Relaxed structures: Fm-3m TaC(100) on Fm-3m Pt(111)

10 cells of TaC(100) on 15 of Pt(111), with [021] along [3-41]; the film is strained by +2.6% and −1.2% in the plane and +0.0% along its normal. The learned potential PET-MAD placed the film on the substrate, for up to three pairs of terminations. DFT then relaxed up to 6 Å on each side of the interface, with the rest of the substrate held and the rest of the film rigid, and the same atoms of each slab alone.

The interface (60 C, 90 Pt and 60 Ta atoms), relaxed in r2SCAN+rVV10:
210
Lattice="-2.7828 9.6397 0 -9.7396 -2.4099 0 0 0 38.4" pbc="T T F"
Pt -8.346 -1.602 6.779
Pt -9.738 0.808 6.779
Pt -6.955 0.808 6.779
Pt -4.172 0.808 6.779
Pt -1.389 0.808 6.779
Pt -11.129 3.218 6.779
Pt -8.346 3.218 6.779
Pt -5.564 3.218 6.779
Pt -2.781 3.218 6.779
Pt -9.738 5.628 6.779
Pt -6.955 5.628 6.779
Pt -4.172 5.628 6.779
Pt -8.346 8.038 6.779
Pt -5.564 8.038 6.779
Pt -2.781 8.038 6.779
Pt -9.739 -0.803 9.07
Pt -6.956 -0.803 9.07
Pt -4.173 -0.803 9.07
Pt -8.347 1.607 9.07
Pt -5.565 1.607 9.07
Pt -2.782 1.607 9.07
Pt -9.739 4.017 9.07
Pt -6.956 4.017 9.07
Pt -4.173 4.017 9.07
Pt -1.39 4.017 9.07
Pt -11.13 6.427 9.07
Pt -8.347 6.427 9.07
Pt -5.565 6.427 9.07
Pt -2.782 6.427 9.07
Pt -4.173 8.837 9.07
Pt -8.348 0 11.322
Pt -5.566 0 11.322
Pt -2.783 0 11.322
Pt 0 0 11.322
Pt -9.74 2.41 11.322
Pt -6.957 2.41 11.322
Pt -4.174 2.41 11.322
Pt -1.391 2.41 11.322
Pt -11.131 4.82 11.322
Pt -8.348 4.82 11.322
Pt -5.566 4.82 11.322
Pt -2.783 4.82 11.322
Pt -9.74 7.23 11.322
Pt -6.957 7.23 11.322
Pt -4.174 7.23 11.322
Pt -8.314 -1.565 13.511
Pt -9.741 0.836 13.521
Pt -6.889 0.799 13.543
Pt -11.14 3.218 13.546
Pt -8.31 3.236 13.52
Pt -9.695 5.662 13.524
Pt -2.789 8.029 13.542
Pt -1.419 0.797 13.562
Pt -5.562 3.183 13.613
Pt -2.8 3.186 13.583
Pt -6.946 5.607 13.63
Pt -4.187 5.595 13.57
Pt -8.286 8.018 13.611
Pt -5.571 8.009 13.603
Pt -4.159 0.774 13.66
Pt -9.732 -0.747 15.682
Pt -8.245 1.637 15.687
Pt -9.683 4.064 15.691
Pt -11.082 6.484 15.674
Pt -6.832 -0.806 15.789
Pt -1.419 4.017 15.79
Pt -2.838 6.395 15.792
Pt -4.214 8.816 15.798
Pt -6.938 3.995 15.933
Pt -4.164 3.992 15.866
Pt -5.564 6.417 15.893
Pt -4.112 -0.822 16.047
Pt -5.495 1.575 15.981
Pt -2.759 1.615 15.956
Pt -8.324 6.429 15.972
Pt -9.732 -2.38 17.847
Pt -11.139 4.85 17.85
Pt -8.239 -0.007 17.856
Pt -9.63 2.412 17.851
Pt -1.122 2.468 18.216
Pt -5.453 4.833 18.154
Pt -9.889 7.185 18.23
Pt -6.853 2.266 18.276
Pt -4.081 2.62 18.311
Pt -8.421 4.738 18.27
Pt -2.563 4.914 18.263
Pt -6.897 7.005 18.33
Pt -4.138 7.393 18.265
Pt -5.471 -0.274 18.363
Pt -2.748 0.272 18.364
C -9.913 0.135 20.288
C -7.242 1.83 20.348
C -4.574 3.477 20.349
C -9.032 4.466 20.327
C -1.961 5.197 20.319
C -10.821 7.117 20.293
C -3.754 7.832 20.336
C -5.428 -0.807 20.413
Ta -7.644 -0.358 20.409
Ta -0.565 0.383 20.416
C -2.784 0.825 20.41
C -6.418 6.187 20.36
Ta -5.043 1.359 20.505
Ta -9.449 2.302 20.497
Ta -2.408 3.05 20.49
Ta -6.8 4.009 20.465
Ta -11.273 4.954 20.504
Ta -4.187 5.656 20.469
Ta -8.587 6.613 20.497
Ta -5.95 8.3 20.515
C -7.654 -0.343 22.587
Ta -9.857 0.112 22.643
C -0.555 0.368 22.588
C -5.006 1.338 22.629
C -9.477 2.305 22.615
C -2.366 3.023 22.62
C -6.823 3.991 22.612
C -11.253 4.948 22.619
C -4.168 5.674 22.616
C -8.625 6.641 22.623
Ta -10.875 7.141 22.644
C -5.987 8.327 22.635
Ta -5.465 -0.819 22.666
Ta -2.749 0.843 22.665
Ta -7.243 1.826 22.663
Ta -4.614 3.508 22.682
Ta -9.02 4.474 22.661
Ta -1.975 5.19 22.66
Ta -6.375 6.156 22.686
Ta -3.745 7.84 22.663
Ta -7.652 -0.348 24.832
C -9.874 0.131 24.845
Ta -0.557 0.375 24.83
Ta -4.996 1.331 24.839
Ta -9.479 2.299 24.813
Ta -2.364 3.02 24.834
Ta -6.825 3.988 24.838
Ta -11.253 4.955 24.813
Ta -4.163 5.676 24.839
Ta -8.625 6.644 24.835
C -10.857 7.123 24.846
Ta -5.998 8.335 24.84
C -5.432 -0.828 24.858
C -2.778 0.854 24.857
C -7.238 1.819 24.856
C -4.595 3.507 24.858
C -9.038 4.468 24.854
C -1.952 5.196 24.853
C -6.394 6.158 24.859
C -3.753 7.845 24.856
Ta -5.426 -0.831 27.066
C -7.652 -0.349 27.066
Ta -9.878 0.133 27.066
C -0.556 0.374 27.066
Ta -2.782 0.856 27.066
C -5.008 1.338 27.066
Ta -7.234 1.82 27.066
C -9.46 2.302 27.066
C -2.364 3.025 27.066
Ta -4.591 3.507 27.066
C -6.817 3.989 27.066
Ta -9.043 4.471 27.066
C -11.269 4.953 27.066
Ta -1.947 5.194 27.066
C -4.173 5.676 27.066
Ta -6.399 6.158 27.066
C -8.626 6.64 27.066
Ta -10.852 7.122 27.066
Ta -3.756 7.845 27.066
C -5.982 8.327 27.066
Ta -7.653 -0.35 29.235
Ta -0.557 0.373 29.235
Ta -5.009 1.337 29.235
Ta -9.461 2.301 29.235
Ta -2.365 3.024 29.235
Ta -6.818 3.988 29.235
Ta -11.27 4.952 29.235
Ta -4.174 5.675 29.235
Ta -8.627 6.639 29.235
Ta -5.983 8.326 29.235
C -5.428 -0.832 29.31
C -9.88 0.132 29.31
C -2.784 0.855 29.31
C -7.236 1.819 29.31
C -4.593 3.506 29.31
C -9.045 4.47 29.31
C -1.949 5.193 29.31
C -6.402 6.157 29.31
C -10.854 7.121 29.31
C -3.758 7.844 29.31
Ta -5.423 -0.829 31.364
Ta -9.875 0.135 31.364
Ta -2.779 0.858 31.364
Ta -7.232 1.822 31.364
Ta -4.588 3.509 31.364
Ta -9.04 4.473 31.364
Ta -1.944 5.196 31.364
Ta -6.397 6.16 31.364
Ta -10.849 7.124 31.364
Ta -3.753 7.847 31.364
C -7.649 -0.349 31.582
C -0.553 0.374 31.582
C -5.006 1.338 31.582
C -9.458 2.302 31.582
C -2.362 3.025 31.582
C -6.814 3.989 31.582
C -11.267 4.953 31.582
C -4.171 5.676 31.582
C -8.623 6.64 31.582
C -5.98 8.327 31.582

The strained slab of Fm-3m TaC(100) alone (60 C and 60 Ta atoms), relaxed in r2SCAN+rVV10:
120
Lattice="-2.7828 9.6397 0 -9.7396 -2.4099 0 0 0 25.6" pbc="T T F"
C -5.412 -0.804 7.182
C -9.864 0.16 7.183
C -2.768 0.883 7.182
C -7.221 1.847 7.183
C -4.577 3.534 7.183
C -9.029 4.498 7.182
C -1.933 5.221 7.182
C -6.386 6.185 7.183
C -10.838 7.149 7.182
C -3.742 7.872 7.183
Ta -7.638 -0.322 7.382
Ta -0.542 0.401 7.382
Ta -4.994 1.365 7.381
Ta -9.446 2.329 7.381
Ta -2.351 3.052 7.381
Ta -6.803 4.016 7.382
Ta -11.256 4.98 7.381
Ta -4.16 5.703 7.382
Ta -8.612 6.667 7.381
Ta -5.967 8.354 7.381
C -7.637 -0.322 9.45
C -0.542 0.401 9.45
C -4.995 1.365 9.45
C -9.445 2.329 9.45
C -2.35 3.052 9.45
C -6.803 4.016 9.45
C -11.256 4.98 9.45
C -4.159 5.703 9.45
C -8.612 6.667 9.45
C -5.967 8.353 9.45
Ta -5.409 -0.804 9.513
Ta -9.865 0.16 9.513
Ta -2.77 0.883 9.513
Ta -7.22 1.847 9.513
Ta -4.576 3.534 9.513
Ta -9.031 4.498 9.513
Ta -1.931 5.221 9.513
Ta -6.388 6.185 9.513
Ta -10.837 7.149 9.513
Ta -3.741 7.872 9.513
C -5.412 -0.804 11.715
Ta -7.639 -0.323 11.662
C -9.863 0.16 11.715
Ta -0.539 0.401 11.662
C -2.767 0.882 11.715
Ta -4.991 1.364 11.662
C -7.219 1.847 11.715
Ta -9.447 2.329 11.663
Ta -2.348 3.051 11.663
C -4.576 3.534 11.715
Ta -6.801 4.016 11.663
C -9.029 4.498 11.715
Ta -11.255 4.98 11.663
C -1.933 5.221 11.715
Ta -4.16 5.702 11.663
C -6.385 6.185 11.715
Ta -8.61 6.666 11.663
C -10.837 7.148 11.715
C -3.742 7.872 11.715
Ta -5.97 8.354 11.662
Ta -5.412 -0.804 13.908
C -7.638 -0.322 13.908
Ta -9.864 0.16 13.908
C -0.542 0.401 13.908
Ta -2.768 0.883 13.908
C -4.994 1.365 13.908
Ta -7.22 1.847 13.908
C -9.446 2.329 13.908
C -2.35 3.052 13.908
Ta -4.577 3.534 13.908
C -6.803 4.016 13.908
Ta -9.029 4.498 13.908
C -11.255 4.98 13.908
Ta -1.933 5.221 13.908
C -4.159 5.703 13.908
Ta -6.385 6.185 13.908
C -8.612 6.667 13.908
Ta -10.838 7.149 13.908
Ta -3.742 7.872 13.908
C -5.968 8.354 13.908
Ta -7.639 -0.324 16.076
Ta -0.543 0.399 16.076
Ta -4.995 1.363 16.076
Ta -9.447 2.327 16.076
Ta -2.351 3.05 16.076
Ta -6.804 4.014 16.076
Ta -11.256 4.978 16.076
Ta -4.16 5.701 16.076
Ta -8.613 6.665 16.076
Ta -5.969 8.352 16.076
C -5.414 -0.805 16.152
C -9.866 0.159 16.152
C -2.77 0.882 16.152
C -7.222 1.846 16.152
C -4.579 3.533 16.152
C -9.031 4.497 16.152
C -1.935 5.22 16.152
C -6.388 6.184 16.152
C -10.84 7.148 16.152
C -3.744 7.87 16.152
Ta -5.409 -0.802 18.206
Ta -9.861 0.161 18.206
Ta -2.765 0.885 18.206
Ta -7.218 1.848 18.206
Ta -4.574 3.535 18.206
Ta -9.026 4.499 18.206
Ta -1.93 5.222 18.206
Ta -6.383 6.186 18.206
Ta -10.835 7.15 18.206
Ta -3.739 7.873 18.206
C -7.635 -0.322 18.423
C -0.539 0.401 18.423
C -4.992 1.365 18.423
C -9.444 2.329 18.423
C -2.348 3.052 18.423
C -6.8 4.016 18.423
C -11.253 4.98 18.423
C -4.157 5.702 18.423
C -8.609 6.667 18.423
C -5.966 8.353 18.423
